Relaxed surfaces of P2Zr4Te4Ga (P2/m)

Miller indices refer to the conventional cell with roughly a = 6.6 Å, b = 3.8 Å, c = 10.7 Å, beta = 90.4°. A slab's termination, or an adsorbate's site, needn't be the most stable one. Unless it was free, the lattice is the bulk crystal's, which may come from another functional.

A (001) slab (2 Ga, 4 P, 8 Te and 8 Zr atoms), relaxed in r2SCAN:
22
Lattice="6.7079 0 0 0 7.7911 0 0 0 25.5419" pbc="T T F"
Ga 6.684 0 7.691
Te 2.269 0 9.468
Te 5.562 1.982 9.48
Te 2.226 3.896 9.484
Te 5.562 5.809 9.48
Zr 4.5 0 11.381
Zr 1.116 1.955 11.358
Zr 4.431 3.896 11.411
Zr 1.116 5.836 11.358
P 0.013 0 12.767
P 3.354 1.948 12.771
P 6.695 3.896 12.774
P 3.354 5.843 12.771
Zr 2.277 0 14.131
Zr 5.592 1.94 14.184
Zr 2.208 3.896 14.161
Zr 5.592 5.851 14.184
Te 4.482 0 16.058
Te 1.146 1.913 16.062
Te 4.439 3.896 16.074
Te 1.146 5.878 16.062
Ga 0.023 3.896 17.851

A (11-1) slab (8 Ga, 16 P, 32 Te and 32 Zr atoms), relaxed in r2SCAN:
88
Lattice="11.2387 0 0 2.6511 15.2858 0 0 0 27.8279" pbc="T T F"
Te 12.171 13.696 6.786
Te 10.283 6.087 7.168
Ga 7.28 0.045 7.26
Te 10.527 10.032 7.609
Te 9.1 2.341 7.666
Zr 10.749 0.17 8.735
Zr 11.392 3.997 8.707
Zr 11.988 7.74 8.721
Zr 12.73 11.537 8.693
P 1.461 1.771 9.135
P 2.774 9.38 9.141
P 2.117 5.578 9.22
P 3.47 13.218 9.203
Zr 3.325 3.408 9.998
Zr 3.956 7.214 9.996
Zr 4.659 11.031 9.991
Zr 5.294 14.875 9.995
Te 5.118 1.122 10.071
Te 5.778 4.951 10.095
Te 6.435 8.756 10.08
Ga 9.159 10.206 10.075
Te 7.1 12.59 10.076
Ga 7.783 2.619 10.226
Te 9.454 0.314 11.209
Te 10.144 4.191 11.194
Te 10.773 7.97 11.227
Te 11.461 11.832 11.158
Zr 0.708 1.874 11.802
Zr 1.4 5.713 11.826
Zr 2.03 9.52 11.798
Zr 2.739 13.348 11.793
P 2.684 3.513 12.412
P 3.35 7.335 12.417
P 4.016 11.153 12.401
P 4.681 14.976 12.414
Zr 4.021 1.31 12.923
Zr 4.723 5.131 12.929
Zr 5.35 8.954 12.918
Zr 6.05 12.776 12.922
Te 7.838 10.482 13.346
Te 6.505 2.843 13.363
Te 7.185 6.683 13.367
Te 8.512 14.335 13.365
Ga 8.994 4.386 13.929
Ga 10.322 12.013 13.899
Te 10.803 2.064 14.463
Te 11.478 5.918 14.482
Te 12.131 9.717 14.461
Te 12.811 13.556 14.465
Zr 2.027 3.624 14.905
Zr 2.727 7.445 14.91
Zr 3.354 11.269 14.899
Zr 4.056 15.09 14.905
P 3.395 1.424 15.414
P 4.06 5.247 15.427
P 4.726 9.065 15.411
P 5.392 12.886 15.416
Zr 5.337 3.052 16.035
Zr 6.046 6.88 16.03
Zr 6.677 10.686 16.002
Zr 7.369 14.525 16.026
Te 7.21 0.799 16.619
Te 8.542 8.43 16.601
Te 9.172 12.208 16.634
Te 7.855 4.568 16.67
Ga 11.532 13.781 17.602
Te 1.642 7.643 17.748
Te 2.299 11.448 17.733
Zr 2.782 1.525 17.832
Te 0.977 3.81 17.752
Zr 3.418 5.369 17.837
Ga 10.157 6.194 17.753
Zr 4.12 9.185 17.832
Zr 4.751 12.992 17.83
Te 2.959 15.278 17.757
P 4.607 3.182 18.625
P 5.959 10.821 18.608
P 5.303 7.02 18.687
P 6.616 14.629 18.693
Zr 5.915 0.944 19.093
Zr 6.586 4.863 19.135
Zr 7.328 8.659 19.107
Zr 7.923 12.403 19.121
Te 8.788 6.367 20.219
Te 10.215 14.058 20.162
Ga 9.384 1.069 20.568
Te 9.032 10.312 20.66
Te 7.145 2.704 21.042

A (201) slab (8 Ga, 16 P, 32 Te and 32 Zr atoms), relaxed in r2SCAN with the first 34 atoms held:
88
Lattice="7.7911 0 0 0 22.1002 0 0 0 27.7988" pbc="T T F"
Zr 0 21.475 11.643
Zr 3.896 21.475 11.643
Zr 1.948 10.369 11.65
Zr 5.843 10.369 11.65
P 1.948 1.005 12.3
P 5.843 1.005 12.3
P 0 12.056 12.3
P 3.896 12.056 12.3
Zr 1.948 13.742 12.949
Zr 5.843 13.742 12.949
Zr 0 2.636 12.956
Zr 3.896 2.636 12.956
Te 1.948 4.811 13.423
Te 5.843 4.811 13.423
Te 0 15.878 13.454
Te 3.896 15.878 13.454
Ga 0 7.033 13.899
Ga 3.896 7.033 13.899
Te 0 20.289 14.345
Te 3.896 20.289 14.345
Te 1.948 9.256 14.376
Te 5.843 9.256 14.376
Zr 1.948 0.324 14.85
Zr 5.843 0.324 14.85
Zr 0 11.431 14.843
Zr 3.896 11.431 14.843
P 0 2.011 15.499
P 3.896 2.011 15.499
P 1.948 13.061 15.499
P 5.843 13.061 15.499
Zr 1.948 3.698 16.149
Zr 5.843 3.698 16.149
Zr 0 14.691 16.155
Zr 3.896 14.691 16.155
Te 1.943 8.081 7.046
Te 5.849 8.081 7.046
Te 0 18.673 7.538
Te 3.896 18.678 7.533
Ga 0 6.038 7.567
Zr 3.896 9.526 8.612
Zr 0 9.571 8.567
Zr 1.946 20.48 8.722
Zr 5.845 20.48 8.722
P 0 0.098 9.036
P 3.896 0.093 9.039
P 1.956 11.214 9.066
P 5.835 11.214 9.066
Zr 1.954 1.649 9.892
Zr 5.837 1.649 9.892
Zr 0 12.729 9.91
Zr 3.896 12.731 9.913
Ga 0 17.327 10.014
Ga 3.896 17.329 10.009
Te 0 3.787 10.13
Te 3.896 3.786 10.129
Te 1.947 14.889 10.109
Te 5.845 14.889 10.109
Te 0 8.204 11.014
Te 3.896 8.193 11.049
Te 1.948 19.204 11.214
Te 5.843 19.204 11.214
Te 1.948 16.963 16.585
Te 5.843 16.963 16.585
Te 0 5.873 16.749
Te 3.896 5.862 16.785
Te 0 10.281 17.67
Te 3.896 10.279 17.669
Te 1.949 21.277 17.69
Te 5.842 21.277 17.69
Ga 0 18.837 17.79
Ga 3.896 18.84 17.784
Zr 0 1.335 17.886
Zr 3.896 1.338 17.889
Zr 1.941 12.418 17.907
Zr 5.85 12.418 17.907
P 1.94 2.853 18.732
P 5.851 2.853 18.732
P 0 13.974 18.76
P 3.896 13.968 18.763
Zr 1.949 15.687 19.077
Zr 5.842 15.687 19.077
Zr 0 4.541 19.187
Zr 3.896 4.496 19.232
Ga 3.896 8.028 20.232
Te 0 17.489 20.265
Te 3.896 17.494 20.261
Te 1.953 5.985 20.752
Te 5.838 5.985 20.752

A (11-1) slab (4 Ga, 8 P, 16 Te and 16 Zr atoms), relaxed in r2SCAN with the first 15 atoms held:
44
Lattice="7.757 0 0 -1.9205 11.0734 0 0 0 27.3655" pbc="T T F"
Zr 1.908 0.425 11.656
Zr 5.796 0.373 11.678
P -0.034 2.062 12.31
P 3.844 2.062 12.31
Zr 1.893 3.751 12.943
Zr 5.781 3.7 12.965
Te -0.055 5.89 13.433
Te 3.853 5.889 13.452
Ga 1.906 8.115 13.914
Te -0.041 10.34 14.376
Te 3.867 10.339 14.395
Zr 3.839 1.404 14.885
Zr -0.048 1.456 14.863
P 1.888 3.093 15.517
P 5.767 3.093 15.517
Te -0.027 9.506 6.771
Ga 6.404 7.072 7.28
Te 3.871 8.567 7.612
Zr 1.947 10.586 8.644
Zr 5.79 10.56 8.649
P 5.787 1.156 9.032
P 1.914 1.178 9.079
Zr -0.029 2.675 9.898
Zr 3.853 2.713 9.906
Te 1.897 4.854 10.109
Te 5.797 4.858 10.106
Ga 3.855 7.215 10.196
Te 1.898 9.272 11.103
Te 5.844 9.264 11.124
Zr 3.833 4.73 16.105
Zr -0.06 4.765 16.1
Te 1.91 6.952 16.703
Te 5.742 6.956 16.674
Te 3.825 0.276 17.7
Te 7.706 0.282 17.699
Ga -0.079 8.911 17.796
Zr 1.883 2.418 17.909
Zr 5.766 2.438 17.914
P 3.831 3.973 18.692
P -0.056 4 18.761
Zr 1.904 5.684 19.201
Zr 5.755 5.711 19.181
Te -0.048 7.569 20.257
Te 3.824 6.964 20.83

A (203) slab (5 Ga, 10 P, 20 Te and 20 Zr atoms), relaxed in r2SCAN with the first 21 atoms held:
55
Lattice="3.8955 0 0 0 29.0889 0 0 0 28.4651" pbc="T T F"
Te 1.948 18.456 12.342
Te 0 3.94 12.362
Zr 1.948 1.801 12.848
Zr 0 16.297 12.879
P 0 0 13.007
P 1.948 14.544 13.007
Zr 0 12.792 13.135
Zr 1.948 27.288 13.166
Te 1.948 10.633 13.672
Te 0 25.148 13.652
Ga 0 8.428 14.222
Te 1.948 6.222 14.772
Te 0 20.796 14.793
Zr 0 4.063 15.31
Zr 1.948 18.656 15.279
P 1.948 2.311 15.438
P 0 16.855 15.438
Zr 0 0.558 15.566
Zr 1.948 15.055 15.597
Te 0 12.915 16.083
Te 1.948 27.488 16.103
Te 0 28.292 7.405
P 0 24.523 8.116
Te 0 20.703 8.235
Zr 1.948 26.3 8.191
Zr 1.948 22.834 8.551
Ga 0 3.729 9.508
Te 0 16.061 9.841
Te 1.948 1.569 9.857
Zr 0 28.476 10.399
P 0 12.246 10.48
Zr 1.948 14.04 10.562
P 1.948 26.777 10.648
Zr 0 25.053 10.782
Te 0 8.394 10.939
Zr 1.948 10.512 10.914
Ga 0 20.518 11.051
Te 1.948 22.782 11.335
Ga 0 24.754 16.748
Te 0 8.601 17.233
Zr 0 20.772 17.553
Zr 1.948 6.379 17.666
P 0 4.602 17.811
Zr 0 17.319 17.874
P 1.948 19.089 17.966
Zr 1.948 2.827 18.056
Te 1.948 22.893 18.085
Te 0 0.711 18.501
Te 1.948 15.291 18.635
Ga 0 12.512 19.163
Zr 0 8.545 19.99
Zr 0 5.081 20.258
P 1.948 6.866 20.359
Te 1.948 10.669 20.523
Te 1.948 3.081 21.031

A (203) slab (8 Ga, 16 P, 32 Te and 32 Zr atoms), relaxed in r2SCAN with the first 16 atoms held:
88
Lattice="3.8955 0 0 0 29.0889 0 0 0 35.758" pbc="T T F"
Te 0 12.915 16.083
Te 1.948 27.488 16.103
Ga 0 25.283 16.653
Te 0 8.562 17.224
Te 1.948 23.077 17.203
Zr 1.948 6.422 17.71
Zr 0 20.918 17.741
P 0 4.621 17.869
P 1.948 19.166 17.869
Zr 1.948 2.821 18.028
Zr 0 17.413 17.997
Te 0 0.681 18.514
Te 1.948 15.254 18.534
Ga 0 13.049 19.084
Te 1.948 10.844 19.634
Te 0 25.417 19.655
Te 0 28.202 7.407
P 0 24.444 8.18
Zr 1.948 26.221 8.225
Te 0 20.622 8.378
Zr 1.948 22.765 8.645
Ga 0 3.695 9.517
Te 1.948 1.529 9.821
Te 0 16.059 9.816
Zr 0 28.437 10.398
P 0 12.283 10.547
Zr 1.948 14.068 10.619
Te 0 8.457 10.723
P 1.948 26.739 10.671
Zr 0 25.018 10.835
Zr 1.948 10.601 11
Ga 0 20.519 11.189
Te 1.948 22.763 11.431
Te 1.948 18.451 12.318
Te 0 3.959 12.361
Zr 1.948 1.781 12.804
Zr 0 16.29 12.794
P 0 29.086 12.979
P 1.948 14.567 13.073
Zr 0 12.827 13.206
Zr 1.948 27.285 13.174
Ga 0 8.319 13.562
Te 0 25.128 13.715
Te 1.948 10.572 13.787
Te 1.948 6.218 14.801
Te 0 20.807 14.8
Zr 0 4.063 15.315
Zr 1.948 18.682 15.253
P 1.948 2.301 15.414
P 0 16.873 15.406
Zr 0 0.562 15.559
Zr 1.948 15.068 15.592
Zr 1.948 23.266 20.134
Zr 0 8.673 20.159
P 1.948 6.913 20.33
P 0 21.481 20.329
Zr 0 5.157 20.445
Zr 1.948 19.689 20.497
Te 0 17.542 20.949
Te 1.948 3.006 20.971
Ga 0 0.801 21.402
Te 1.948 27.745 22.001
Te 0 13.211 22.104
Zr 1.948 10.981 22.542
Zr 0 25.573 22.586
P 0 9.209 22.681
P 1.948 23.798 22.748
Zr 1.948 7.449 22.947
Zr 0 22.013 22.934
Te 0 5.307 23.416
Te 1.948 19.87 23.425
Ga 0 17.119 24.042
Te 0 1.036 24.438
Zr 0 13.145 24.86
Zr 1.948 27.913 24.906
Zr 0 9.7 25.13
P 0 26.134 25.08
P 1.948 11.465 25.233
Te 1.948 15.266 25.401
Zr 1.948 24.356 25.353
Te 0 22.243 25.846
Te 1.948 7.693 25.955
Ga 0 5.033 26.43
Zr 0 1.023 27.193
Zr 0 26.65 27.521
P 1.948 28.438 27.588
Te 1.948 3.152 27.707
Te 1.948 24.661 28.322
